Relaxed structures from a DFT study of acetylacetone (enol) adsorbed on α-cristobalite SiO2(101) with 4.9 single silanols per nm²

They can include metastable forms and reference structures, such as a clean host or a free molecule. Learned potentials proposed many of the starting structures, and made any amorphous part.

A slab (C5H24O66Si32), relaxed in r2SCAN+rVV10 with the first 40 atoms held:
127
Lattice="12.8567 0 0 -2.0524 12.6918 0 0 0 29" pbc="T T F"
H 7.08 2.814 5
H 3.353 5.987 5
H -0.375 9.16 5
H 8.755 12.333 5
H 1.73 0.184 5.474
H 10.859 3.357 5.474
H 7.132 6.53 5.474
H 3.405 9.703 5.474
O 5.86 1.102 6.332
O 2.133 4.275 6.332
O 11.262 7.448 6.332
O 7.535 10.621 6.332
Si 6.589 2.542 6.355
Si 2.862 5.715 6.355
Si -0.866 8.888 6.355
Si 8.264 12.061 6.355
Si 2.254 0.294 6.843
O 9.267 0.518 6.773
Si 11.383 3.467 6.843
O 5.539 3.691 6.773
Si 7.656 6.64 6.843
O 1.812 6.864 6.773
Si 3.929 9.813 6.843
O 10.941 10.037 6.773
O 0 2.816 6.898
O 9.129 5.989 6.898
O 5.402 9.162 6.898
O 1.675 12.335 6.898
Si 5.232 0.017 7.345
O 2.383 1.84 7.29
Si 1.505 3.19 7.345
O 11.512 5.013 7.29
Si 10.634 6.363 7.345
O 7.785 8.186 7.29
Si 6.907 9.536 7.345
O 4.058 11.358 7.29
O 7.806 2.577 7.414
O 4.078 5.75 7.414
O 0.351 8.923 7.414
O 9.48 12.096 7.414
Si 5.373 4.894 7.846
Si 9.105 1.722 7.852
O 10.41 2.671 7.866
O 6.682 5.841 7.866
Si 1.652 8.065 7.851
O 2.953 9.022 7.862
Si 10.777 11.237 7.855
O -0.774 12.189 7.865
O 5.243 0.638 8.838
O 1.538 3.81 8.832
O 10.68 6.98 8.835
O 6.962 10.181 8.819
O 5.13 4.328 9.337
O 1.474 7.482 9.345
O 8.894 1.179 9.361
O 10.561 10.672 9.354
O 5.534 8.454 10.181
Si 6.292 9.883 10.247
Si 4.596 0.39 10.295
O 0.141 2.12 10.279
Si 0.906 3.55 10.29
O 9.279 5.28 10.257
Si 10.054 6.703 10.293
O 1.743 11.676 10.277
O -0.122 4.745 10.632
O 9.01 7.893 10.626
O 5.243 11.062 10.583
O 3.608 1.607 10.668
Si 5.684 4.508 10.843
Si 9.382 1.331 10.896
Si 1.964 7.69 10.875
Si 11.053 10.843 10.889
O 7.149 3.848 10.954
O 10.859 0.713 11.082
O 3.446 7.086 11.098
O -0.334 10.21 11.073
O 5.829 6.064 11.26
Si 4.994 7.444 11.336
O 2.07 9.256 11.253
O -1.7 12.395 11.321
O 5.776 0.36 11.408
Si 12.401 1.102 11.39
O 9.469 2.87 11.394
O 2.075 3.578 11.405
Si 8.656 4.271 11.359
O 11.209 6.724 11.42
O 7.442 9.894 11.384
Si 1.197 10.61 11.377
Si 5.037 12.174 11.74
O 8.362 0.479 11.825
Si 3.407 2.75 11.805
Si -0.317 5.87 11.788
O 0.933 6.899 11.827
Si 8.761 9.025 11.753
O 10.015 10.04 11.844
O 4.686 3.739 11.851
O -0.249 1.828 12.826
O 8.729 5.068 12.771
O 5.215 8.176 12.783
O 1.296 11.241 12.868
H 6.121 8.14 13.123
H 4.88 10.453 13.149
O -0.51 5.164 13.23
O 8.405 8.31 13.175
O 4.781 11.415 13.16
H 2.17 11.467 13.202
O 3.279 2.126 13.293
H -0.297 4.226 13.278
H 8.736 7.409 13.29
H 8.195 11.782 13.364
H 11.949 1.637 13.533
H 2.462 1.658 13.49
H 8.704 4.531 13.582
H 6.228 3.067 14.054
C 8.163 11.94 14.448
O 10.606 1.591 14.568
C 9.764 0.65 14.689
H 9.727 2.78 14.727
O 8.805 3.234 14.827
H 9.172 11.792 14.833
H 7.478 11.208 14.872
H 7.693 0.124 15.045
C 8.402 0.933 14.97
C 7.949 2.229 14.954
C 6.523 2.622 15.011
H 5.878 1.767 15.198
H 6.368 3.382 15.778

A slab (C5H24O66Si32), relaxed in r2SCAN+rVV10 with the first 40 atoms held:
127
Lattice="12.8567 0 0 -2.0524 12.6918 0 0 0 29" pbc="T T F"
H 7.08 2.814 5
H 3.353 5.987 5
H -0.375 9.16 5
H 8.755 12.333 5
H 1.73 0.184 5.474
H 10.859 3.357 5.474
H 7.132 6.53 5.474
H 3.405 9.703 5.474
O 5.86 1.102 6.332
O 2.133 4.275 6.332
O 11.262 7.448 6.332
O 7.535 10.621 6.332
Si 6.589 2.542 6.355
Si 2.862 5.715 6.355
Si -0.866 8.888 6.355
Si 8.264 12.061 6.355
Si 2.254 0.294 6.843
O 9.267 0.518 6.773
Si 11.383 3.467 6.843
O 5.539 3.691 6.773
Si 7.656 6.64 6.843
O 1.812 6.864 6.773
Si 3.929 9.813 6.843
O 10.941 10.037 6.773
O 0 2.816 6.898
O 9.129 5.989 6.898
O 5.402 9.162 6.898
O 1.675 12.335 6.898
Si 5.232 0.017 7.345
O 2.383 1.84 7.29
Si 1.505 3.19 7.345
O 11.512 5.013 7.29
Si 10.634 6.363 7.345
O 7.785 8.186 7.29
Si 6.907 9.536 7.345
O 4.058 11.358 7.29
O 7.806 2.577 7.414
O 4.078 5.75 7.414
O 0.351 8.923 7.414
O 9.48 12.096 7.414
Si 1.646 8.065 7.848
Si 9.1 1.718 7.851
O 10.408 2.667 7.866
Si 5.378 4.894 7.852
O 6.681 5.846 7.864
O 2.955 9.013 7.866
Si 10.781 11.241 7.856
O -0.772 12.194 7.862
O 5.279 0.655 8.822
O 1.556 3.799 8.839
O 10.661 6.981 8.836
O 6.959 10.156 8.833
O 8.844 1.158 9.343
O 1.397 7.496 9.338
O 5.183 4.341 9.359
O 10.601 10.7 9.367
O 0.076 2.141 10.246
O 9.237 5.277 10.245
O 5.532 8.467 10.243
O 1.813 11.632 10.215
Si 4.626 0.371 10.262
Si 0.901 3.535 10.286
Si 10.018 6.699 10.286
Si 6.323 9.882 10.286
O 3.592 1.562 10.601
O -0.105 4.752 10.618
O 5.292 11.078 10.62
O 9.002 7.897 10.652
Si 9.374 1.307 10.863
Si 5.659 4.519 10.895
Si 1.932 7.667 10.853
Si 11.082 10.889 10.905
O 10.847 0.666 10.969
O 3.403 7.016 10.969
O 7.134 3.9 11.114
O -0.293 10.285 11.113
O 9.508 2.862 11.304
O 5.76 6.071 11.348
Si 4.914 7.453 11.339
O 2.066 9.221 11.276
O 5.787 0.381 11.386
Si 12.352 1.108 11.357
O 2.046 3.501 11.43
Si 8.682 4.25 11.375
O 11.177 6.67 11.413
O 7.474 9.873 11.416
Si 1.26 10.619 11.361
O -1.686 12.442 11.353
O 8.364 0.513 11.846
Si 3.394 2.666 11.773
O 4.623 3.719 11.84
Si -0.33 5.859 11.781
O 0.927 6.88 11.848
Si 8.814 9.038 11.795
O 10.054 10.07 11.836
Si 5.045 12.201 11.759
O 12.452 1.777 12.835
O 8.84 4.944 12.847
O 5.01 8.232 12.764
O 1.471 11.327 12.816
H 12.206 2.706 12.929
H 2.383 11.353 13.141
H 3.098 0.978 13.189
O 3.281 1.925 13.209
H 9.736 5.008 13.198
O -0.586 5.106 13.195
O 4.697 11.47 13.172
H 8.448 7.423 13.273
O 8.684 8.355 13.256
H 5.025 10.568 13.272
H 4.592 7.747 13.496
H 0.151 5.133 13.851
H 6.21 5.522 13.879
H 2.728 6.146 14.4
O 3.733 6.395 14.387
H 1.089 2.516 14.662
O 1.607 5.227 14.695
C 4.355 5.333 14.877
C 5.832 5.428 14.901
C 2.221 4.224 15.172
C 3.634 4.246 15.303
H 6.281 4.552 15.361
H 6.141 6.327 15.439
C 1.431 3.024 15.568
H 4.153 3.377 15.675
H 2.021 2.319 16.148
H 0.549 3.334 16.129

A slab (C5H24O66Si32), relaxed in r2SCAN+rVV10 with the first 40 atoms held:
127
Lattice="12.8567 0 0 -2.0524 12.6918 0 0 0 29" pbc="T T F"
H 7.08 2.814 5
H 3.353 5.987 5
H -0.375 9.16 5
H 8.755 12.333 5
H 1.73 0.184 5.474
H 10.859 3.357 5.474
H 7.132 6.53 5.474
H 3.405 9.703 5.474
O 5.86 1.102 6.332
O 2.133 4.275 6.332
O 11.262 7.448 6.332
O 7.535 10.621 6.332
Si 6.589 2.542 6.355
Si 2.862 5.715 6.355
Si -0.866 8.888 6.355
Si 8.264 12.061 6.355
Si 2.254 0.294 6.843
O 9.267 0.518 6.773
Si 11.383 3.467 6.843
O 5.539 3.691 6.773
Si 7.656 6.64 6.843
O 1.812 6.864 6.773
Si 3.929 9.813 6.843
O 10.941 10.037 6.773
O 0 2.816 6.898
O 9.129 5.989 6.898
O 5.402 9.162 6.898
O 1.675 12.335 6.898
Si 5.232 0.017 7.345
O 2.383 1.84 7.29
Si 1.505 3.19 7.345
O 11.512 5.013 7.29
Si 10.634 6.363 7.345
O 7.785 8.186 7.29
Si 6.907 9.536 7.345
O 4.058 11.358 7.29
O 7.806 2.577 7.414
O 4.078 5.75 7.414
O 0.351 8.923 7.414
O 9.48 12.096 7.414
Si 5.374 4.893 7.846
Si 9.106 1.722 7.851
O 10.411 2.673 7.865
O 6.682 5.842 7.865
Si 1.651 8.065 7.851
O 2.953 9.022 7.864
Si 10.775 11.237 7.852
O -0.773 12.185 7.866
O 5.238 0.618 8.848
O 1.545 3.812 8.831
O 10.693 6.985 8.832
O 6.964 10.18 8.819
O 5.136 4.325 9.337
O 1.468 7.489 9.348
O 10.53 10.668 9.344
O 8.907 1.181 9.36
O 9.299 5.269 10.234
O 5.545 8.455 10.189
Si 4.63 0.379 10.326
O 0.204 2.084 10.279
Si 0.936 3.53 10.294
Si 10.07 6.693 10.286
Si 6.307 9.882 10.254
O 1.754 11.676 10.329
O -0.117 4.702 10.646
O 9.02 7.873 10.628
O 5.264 11.061 10.6
O 3.642 1.597 10.705
Si 5.705 4.508 10.838
Si 9.417 1.336 10.887
O 7.17 3.845 10.938
Si 1.968 7.666 10.877
Si 11.056 10.812 10.867
O -0.331 10.156 10.982
O 10.897 0.716 11.057
O 3.456 7.071 11.075
O 5.85 6.065 11.248
Si 8.677 4.268 11.342
Si 5.001 7.435 11.331
O 2.056 9.224 11.306
O -1.675 12.356 11.323
O 5.827 0.354 11.414
Si 12.441 1.075 11.385
O 9.503 2.875 11.385
O 2.112 3.583 11.399
O 11.226 6.703 11.413
O 7.468 9.882 11.381
Si 1.18 10.58 11.368
O 8.409 0.491 11.826
Si 3.439 2.757 11.822
Si -0.31 5.838 11.79
O 0.95 6.857 11.828
Si 8.776 9.004 11.756
O 10.042 10.009 11.846
Si 5.09 12.177 11.762
O 4.716 3.747 11.86
O 8.746 5.076 12.749
O -0.21 1.794 12.823
O 5.185 8.15 12.789
O 1.283 11.264 12.839
H 6.09 8.164 13.131
O -0.515 5.149 13.239
O 8.428 8.286 13.177
H 4.773 10.491 13.171
O 4.966 11.435 13.202
O 3.303 2.168 13.323
H -0.28 4.217 13.302
H 8.713 7.366 13.26
H 8.165 11.789 13.367
H 2.531 1.624 13.501
H 11.978 1.625 13.527
H 8.739 4.544 13.564
H 1.211 10.697 13.608
H 6.287 3.121 14.023
C 8.194 11.967 14.447
O 10.65 1.617 14.57
C 9.803 0.679 14.687
H 9.771 2.812 14.723
O 8.85 3.268 14.817
H 9.221 11.828 14.783
C 7.99 2.264 14.937
H 7.53 11.241 14.913
H 7.728 0.16 15.026
C 8.44 0.968 14.961
C 6.564 2.659 14.976
H 5.915 1.802 15.135
H 6.398 3.406 15.754

A slab (C5H24O66Si32), relaxed in r2SCAN+rVV10 with the first 40 atoms held:
127
Lattice="12.8567 0 0 -2.0524 12.6918 0 0 0 29" pbc="T T F"
H 7.08 2.814 5
H 3.353 5.987 5
H -0.375 9.16 5
H 8.755 12.333 5
H 1.73 0.184 5.474
H 10.859 3.357 5.474
H 7.132 6.53 5.474
H 3.405 9.703 5.474
O 5.86 1.102 6.332
O 2.133 4.275 6.332
O 11.262 7.448 6.332
O 7.535 10.621 6.332
Si 6.589 2.542 6.355
Si 2.862 5.715 6.355
Si -0.866 8.888 6.355
Si 8.264 12.061 6.355
Si 2.254 0.294 6.843
O 9.267 0.518 6.773
Si 11.383 3.467 6.843
O 5.539 3.691 6.773
Si 7.656 6.64 6.843
O 1.812 6.864 6.773
Si 3.929 9.813 6.843
O 10.941 10.037 6.773
O 0 2.816 6.898
O 9.129 5.989 6.898
O 5.402 9.162 6.898
O 1.675 12.335 6.898
Si 5.232 0.017 7.345
O 2.383 1.84 7.29
Si 1.505 3.19 7.345
O 11.512 5.013 7.29
Si 10.634 6.363 7.345
O 7.785 8.186 7.29
Si 6.907 9.536 7.345
O 4.058 11.358 7.29
O 7.806 2.577 7.414
O 4.078 5.75 7.414
O 0.351 8.923 7.414
O 9.48 12.096 7.414
Si 5.369 4.889 7.847
Si 1.656 8.068 7.846
Si 9.102 1.718 7.851
O 10.409 2.669 7.867
O 6.681 5.836 7.867
O 2.954 9.026 7.861
Si 10.78 11.238 7.851
O -0.776 12.196 7.864
O 5.287 0.67 8.816
O 1.495 3.81 8.839
O 10.668 6.973 8.842
O 6.964 10.166 8.83
O 8.896 1.131 9.345
O 5.075 4.309 9.322
O 1.501 7.496 9.343
O 10.6 10.661 9.351
Si 4.619 0.386 10.249
O 5.594 8.423 10.221
O 1.771 11.672 10.173
Si 0.899 3.605 10.322
O 9.299 5.269 10.288
Si 10.049 6.702 10.308
Si 6.334 9.861 10.28
O 0.097 2.189 10.36
O 3.595 1.574 10.609
O 5.281 11.035 10.635
O -0.076 4.821 10.718
O 9.017 7.896 10.665
O 7.14 3.776 10.811
Si 5.673 4.441 10.818
Si 9.38 1.309 10.877
Si 2.024 7.727 10.858
Si -1.752 10.848 10.877
O 10.858 0.687 11.082
O 3.485 7.09 11.094
O -0.27 10.251 11.092
O 5.833 5.99 11.246
O 2.155 9.297 11.221
O 9.494 2.856 11.314
Si 8.609 4.218 11.318
Si 1.274 10.642 11.326
O -1.656 12.417 11.272
O 5.777 0.353 11.379
Si 12.387 1.078 11.384
O 2.106 3.594 11.397
O 11.202 6.748 11.441
Si 5.044 7.392 11.353
O 7.485 9.883 11.417
O 8.361 0.49 11.838
Si 3.394 2.694 11.762
O 4.697 3.65 11.84
Si -0.279 5.982 11.844
O 0.968 7.005 11.824
Si 8.816 9.038 11.798
O 10.083 10.047 11.838
Si 5.039 12.18 11.751
O 8.428 4.852 12.778
O 5.279 8.072 12.82
O 1.48 11.354 12.783
O 12.458 1.666 12.922
H 2.376 11.299 13.142
H 3.3 1.034 13.25
H 0.479 1.932 13.229
O 3.048 1.962 13.174
H 6.18 8 13.164
O 4.703 11.481 13.186
H 9.177 5.193 13.303
O -0.354 5.397 13.335
O 8.505 8.391 13.255
H 5.022 10.578 13.305
H 9.102 7.731 13.642
H 11.241 2.689 13.681
H 11.643 5.363 13.781
O 10.751 3.445 14.081
H 9.346 1.188 14.556
O 9.968 6.025 14.589
C 10.002 3.119 15.115
C 9.853 1.667 15.4
H 10.834 1.195 15.493
C 9.437 5.505 15.598
C 9.396 4.097 15.859
H 7.73 6.612 16.176
H 9.277 1.489 16.304
C 8.732 6.41 16.569
H 9.258 7.362 16.629
H 8.82 3.77 16.713
H 8.624 5.97 17.558
